Relaxed structures: Ge/Cd0.625Mg0.375S on GaAs(110)

Each layer is strained to the substrate's lattice, and an alloy is one quasirandom cell.

A superlattice of the two layers (Cd20Ge64Mg12S32), relaxed in r2SCAN:
128
Lattice="7.9917 0 0 0 11.302 0 0 0 32.7315" pbc="T T T"
Ge 1.993 9.986 0.89
Ge 5.999 9.986 0.89
Ge 3.996 0.074 1.048
Ge 2.002 4.418 0.997
Ge 5.989 4.418 0.997
Ge 0 0.083 1.068
Ge 0 5.801 1.083
Ge 3.996 5.807 1.093
Ge 0 1.677 2.949
Ge 3.996 1.675 2.931
Ge 1.999 3.088 3.029
Ge 5.993 3.088 3.029
Ge 0 7.366 2.981
Ge 3.996 7.373 2.987
Ge 1.996 8.775 3.002
Ge 5.996 8.775 3.002
Ge 0 0.267 4.963
Ge 3.996 0.264 4.95
Ge 1.999 4.494 5.02
Ge 5.993 4.494 5.02
Ge 0 5.904 4.959
Ge 3.996 5.907 4.963
Ge 1.997 10.157 5.01
Ge 5.995 10.156 5.01
Ge 0 1.68 6.964
Ge 3.996 1.677 6.956
Ge 1.999 3.089 7.015
Ge 5.992 3.089 7.015
Ge 0 7.328 6.957
Ge 3.996 7.326 6.966
Ge 1.998 8.74 7.003
Ge 5.993 8.74 7.003
Ge 0 0.263 8.957
Ge 3.996 0.262 8.953
Ge 1.998 4.506 9.009
Ge 5.994 4.506 9.009
Ge 0 5.917 8.956
Ge 3.996 5.918 8.97
Ge 1.997 10.153 9.004
Ge 5.994 10.153 9.004
Ge 3.996 1.677 10.945
Ge 0 7.331 10.948
Ge 0 1.671 10.954
Ge 1.997 3.086 11.008
Ge 5.995 3.086 11.008
Ge 3.996 7.334 10.964
Ge 1.997 8.743 11.01
Ge 5.995 8.743 11.01
Ge 3.996 0.275 12.937
Ge 0 5.932 12.941
Ge 0 0.272 12.952
Ge 2.006 4.538 12.992
Ge 5.986 4.538 12.992
Ge 3.996 5.955 12.974
Ge 2.002 10.169 13.017
Ge 5.989 10.169 13.017
Ge 2.005 2.977 14.89
Ge 5.986 2.977 14.89
Ge 2.031 8.594 14.913
Ge 5.961 8.594 14.913
Ge 0 1.604 14.983
Ge 3.996 1.585 14.98
Ge 0 7.256 14.974
Ge 3.996 7.16 15.093
Cd 0 5.654 16.948
Cd 0 11.281 16.94
S 2.024 4.039 16.989
S 5.967 4.039 16.989
S 2 9.667 17.002
S 5.991 9.667 17.002
Cd 3.996 11.299 16.973
Mg 3.996 5.482 17.087
Cd 2.01 2.612 19.137
Cd 5.982 2.612 19.137
Cd 2.013 8.223 19.113
Cd 5.978 8.223 19.113
S 0 1.115 19.217
S 3.996 6.663 19.191
S 3.996 1.074 19.285
S 0 6.73 19.251
S 2.002 4.082 21.208
S 5.99 4.082 21.208
Mg 0 5.432 21.285
Mg 3.996 5.446 21.291
S 2.07 9.553 21.277
S 5.922 9.553 21.277
Cd 0 10.996 21.294
Mg 3.996 11.011 21.28
S 3.996 1.074 23.28
Cd 2.021 2.634 23.273
Cd 5.971 2.634 23.273
S 0 6.831 23.274
S 3.996 6.766 23.342
Mg 2.017 8.182 23.288
Mg 5.975 8.182 23.288
S 0 1.146 23.354
S 2.001 9.508 25.326
S 5.991 9.508 25.326
S 2.062 4.012 25.386
S 5.93 4.012 25.386
Cd 0 5.468 25.416
Mg 3.996 5.453 25.404
Cd 0 11.037 25.441
Cd 3.996 11.053 25.433
S 0 1.118 27.547
Cd 2.02 2.629 27.49
Cd 5.971 2.629 27.49
S 3.996 6.648 27.523
Cd 2.023 8.214 27.48
Cd 5.968 8.214 27.48
S 3.996 1.054 27.599
S 0 6.726 27.613
S 2.002 4.061 29.563
S 5.99 4.061 29.563
Mg 0 5.396 29.643
Mg 3.996 5.41 29.618
S 2.065 9.588 29.597
S 5.927 9.588 29.597
Mg 3.996 11.037 29.645
Cd 0 11.034 29.667
Mg 2.003 8.297 31.641
Mg 5.989 8.297 31.641
S 3.996 1.145 31.67
S 0 1.213 31.741
S 0 6.861 31.677
S 3.996 6.851 31.678
Cd 2.026 2.79 31.773
Cd 5.965 2.79 31.773
